Relaxed structures: Fm-3m Ba2MgWO6(111) on Cm AlGa3N4(010) [wurtzite (11-20)]

2 cells of Ba2MgWO6(111) on 1 of AlGa3N4(010), with [1-10] along [001]; the film is strained by +3.9% and −4.1% in the plane and +0.4% along its normal. The learned potential PET-MAD placed the film on the substrate, for up to three pairs of terminations. DFT then relaxed up to 6 Å on each side of the interface, with the rest of the substrate held and the rest of the film rigid, and the same atoms of each slab alone.

The interface (12 Al, 16 Ba, 36 Ga, 8 Mg, 48 N, 48 O and 8 W atoms), relaxed in r2SCAN+rVV10:
176
Lattice="5.4754 0 0 0.0009 10.2742 0 0 0 50.4" pbc="T T F"
N 0.877 0.645 6.789
N 0.904 5.853 6.832
N 2.712 8.364 6.845
N 2.756 3.216 6.897
Ga 2.538 5.029 7.039
Ga 2.558 10.172 7.041
Ga 1.083 2.449 7.054
Al 1.093 7.612 7.072
Ga 5.45 0.002 8.358
N 3.646 0.691 8.398
Al 3.665 2.589 8.39
N 5.436 3.203 8.408
Ga 5.462 5.155 8.358
N 3.65 5.781 8.4
Ga 3.67 7.72 8.369
N 0.036 8.324 8.423
Ga 2.737 0.014 10.015
N 0.9 0.633 9.978
Ga 0.919 2.582 10.015
N 2.783 3.173 9.996
Ga 2.731 5.136 10.009
N 0.909 5.814 9.983
Al 0.922 7.716 10.015
N 2.714 8.336 9.991
N 3.658 0.689 11.572
Al 3.653 2.587 11.572
N 5.441 3.205 11.572
Ga 0.01 5.158 11.572
N 3.652 5.774 11.572
Ga 3.652 7.718 11.572
N 0.042 8.312 11.572
Ga 0.001 10.273 11.572
Ga 2.747 0.021 13.152
N 0.914 0.637 13.152
Ga 0.914 2.581 13.152
N 2.779 3.175 13.152
Ga 2.738 5.136 13.152
N 0.921 5.827 13.152
Al 0.916 7.724 13.152
N 2.704 8.342 13.152
N 3.658 0.689 14.733
Al 3.653 2.587 14.733
N 5.441 3.205 14.733
Ga 0.01 5.158 14.733
N 3.652 5.774 14.733
Ga 3.652 7.718 14.733
N 0.042 8.312 14.733
Ga 0.001 10.273 14.733
Ga 2.747 0.021 16.314
N 0.914 0.637 16.314
Ga 0.914 2.581 16.314
N 2.779 3.175 16.314
Ga 2.738 5.136 16.314
N 0.921 5.827 16.314
Al 0.916 7.724 16.314
N 2.704 8.342 16.314
N 3.658 0.689 17.895
Al 3.653 2.587 17.895
N 5.441 3.205 17.895
Ga 0.01 5.158 17.895
N 3.652 5.774 17.895
Ga 3.652 7.718 17.895
N 0.042 8.312 17.895
Ga 0.001 10.273 17.895
N 0.937 5.831 19.44
Ga 2.744 0.012 19.471
N 0.913 0.639 19.469
Ga 0.928 2.577 19.471
N 2.792 3.175 19.497
Ga 2.746 5.134 19.472
Al 0.916 7.732 19.473
N 2.708 8.337 19.493
N 3.631 0.675 21.047
Ga 0.005 5.147 20.956
N 3.656 5.771 21.046
N 0.023 8.32 21.028
Ga 5.45 10.271 21.023
Al 3.677 2.575 21.096
N 0.001 3.198 21.059
Ga 3.634 7.724 21.116
N 0.946 5.851 22.525
Ga 2.685 0 22.641
Ga 2.724 5.124 22.635
Al 0.873 7.742 22.65
N 0.87 0.644 22.651
Ga 0.995 2.574 22.65
N 2.853 3.171 22.724
N 2.656 8.321 22.724
Ga 5.27 5.083 23.751
Ga 5.153 10.089 23.927
N 5.369 8.299 24.102
N 3.576 0.702 24.154
N 0.119 3.306 24.203
N 3.609 5.716 24.219
Al 3.869 2.502 24.334
Ga 3.606 7.617 24.376
Mg 1.575 3.665 25.691
O 3.296 2.808 26.025
O 2.866 7.765 26.235
Ba 1.936 0.076 26.393
O 1.639 5.358 26.715
O 4.61 0.344 26.773
Ba 4.4 5.303 26.803
O 0.518 2.652 26.931
O 0.204 7.711 26.862
W 1.682 7.074 27.64
W 4.585 1.837 27.818
O 2.972 1.25 28.685
O 1.827 8.732 28.703
O 4.373 3.539 28.83
O 3.137 6.355 28.814
Ba 4.5 8.767 28.908
Ba 1.738 3.765 29.043
O 0.512 6.268 28.992
O 0.193 1.108 29.089
Mg 1.76 0.261 30.073
Mg 4.481 5.48 30.121
Ba 4.481 2.028 31.284
O 1.737 2.161 31.34
O 0.416 4.558 31.335
O 3.075 4.569 31.336
Ba 1.743 7.165 31.284
O 4.475 7.298 31.34
O 0.338 9.706 31.336
O 3.154 9.695 31.335
W 1.744 3.756 32.457
W 4.482 8.893 32.457
O 4.489 0.212 33.572
Ba 1.744 0.346 33.629
O 0.412 2.941 33.576
O 3.07 2.954 33.58
O 1.752 5.349 33.572
Ba 4.482 5.483 33.629
O 0.333 8.091 33.58
O 3.15 8.078 33.576
Mg 4.482 2.044 34.797
Mg 1.745 7.181 34.797
O 0.415 1.134 36.013
O 3.075 1.145 36.014
Ba 1.743 3.741 35.962
O 4.475 3.874 36.019
O 0.338 6.282 36.014
O 3.153 6.271 36.013
Ba 4.481 8.878 35.962
O 1.737 9.011 36.019
W 1.744 0.331 37.135
W 4.482 5.468 37.135
O 1.752 1.924 38.251
Ba 4.482 2.058 38.307
O 0.333 4.667 38.259
O 3.15 4.653 38.255
O 4.49 7.061 38.251
Ba 1.745 7.195 38.307
O 0.413 9.79 38.255
O 3.071 9.804 38.259
Mg 1.744 3.785 39.493
Mg 4.483 8.917 39.483
Ba 4.482 5.486 40.529
Ba 1.745 0.356 40.689
O 4.482 0.49 40.693
O 0.331 2.962 40.694
O 3.156 2.96 40.696
O 0.387 8.019 40.739
O 3.098 8.021 40.732
O 1.742 5.628 40.77
W 4.483 2.053 41.839
W 1.745 7.288 41.882
O 0.347 1.344 42.854
O 3.143 1.345 42.855
Ba 1.747 3.654 42.863
O 1.747 8.83 42.886
O 4.483 3.716 43.015
O 0.437 6.479 43.049
O 3.061 6.474 43.038
Ba 4.486 9.141 42.987
Mg 4.485 5.474 43.614

The strained slab of Fm-3m Ba2MgWO6(111) alone (16 Ba, 8 Mg, 48 O and 8 W atoms), relaxed in r2SCAN+rVV10:
80
Lattice="5.4754 0 0 0.0009 10.2742 0 0 0 30.72" pbc="T T F"
Mg 1.736 3.719 6.514
O 3.133 2.705 7.131
O 0.285 2.761 7.099
Ba 1.748 0.083 7.178
O 1.751 5.467 7.156
O 4.493 0.379 7.273
Ba 4.483 5.534 7.313
O 0.401 7.847 7.291
O 3.082 7.86 7.289
W 4.48 1.921 8.276
W 1.745 7.155 8.309
O 0.375 1.199 9.411
O 3.136 1.179 9.43
O 4.477 3.58 9.386
O 0.422 6.245 9.466
O 3.072 6.251 9.463
O 1.743 8.72 9.459
Ba 4.483 8.845 9.472
Ba 1.745 3.727 9.61
Mg 1.746 0.296 10.678
Mg 4.482 5.426 10.67
Ba 4.482 2.013 11.848
Ba 1.744 7.15 11.848
O 1.738 2.146 11.905
O 0.416 4.543 11.899
O 3.076 4.554 11.9
O 4.476 7.283 11.905
O 0.339 9.691 11.9
O 3.155 9.681 11.899
W 1.745 3.741 13.021
W 4.483 8.878 13.021
O 4.49 0.197 14.136
O 0.413 2.926 14.141
O 3.071 2.939 14.145
O 1.753 5.334 14.136
O 0.334 8.076 14.145
O 3.151 8.063 14.141
Ba 1.745 0.331 14.194
Ba 4.483 5.468 14.194
Mg 4.483 2.029 15.362
Mg 1.746 7.166 15.362
Ba 1.744 3.726 16.527
Ba 4.482 8.863 16.527
O 0.416 1.119 16.578
O 3.076 1.129 16.579
O 4.476 3.859 16.584
O 0.339 6.267 16.579
O 3.154 6.256 16.578
O 1.738 8.996 16.584
W 1.745 0.316 17.7
W 4.483 5.453 17.7
O 1.752 1.909 18.815
O 3.151 4.638 18.819
O 0.333 4.652 18.823
O 4.491 7.046 18.815
O 0.414 9.775 18.819
O 3.072 9.789 18.823
Ba 4.483 2.043 18.872
Ba 1.746 7.18 18.872
Mg 4.484 8.902 20.047
Mg 1.745 3.77 20.057
Ba 4.483 5.471 21.094
Ba 1.746 0.341 21.254
O 4.483 0.475 21.257
O 0.332 2.947 21.259
O 3.157 2.945 21.26
O 1.743 5.613 21.335
O 0.388 8.004 21.304
O 3.099 8.006 21.297
W 4.484 2.038 22.404
W 1.746 7.274 22.446
O 0.348 1.329 23.419
O 3.144 1.331 23.419
Ba 1.748 3.639 23.428
O 1.748 8.815 23.451
O 4.484 3.701 23.579
O 0.438 6.464 23.614
O 3.062 6.459 23.602
Ba 4.487 9.126 23.552
Mg 4.486 5.459 24.179
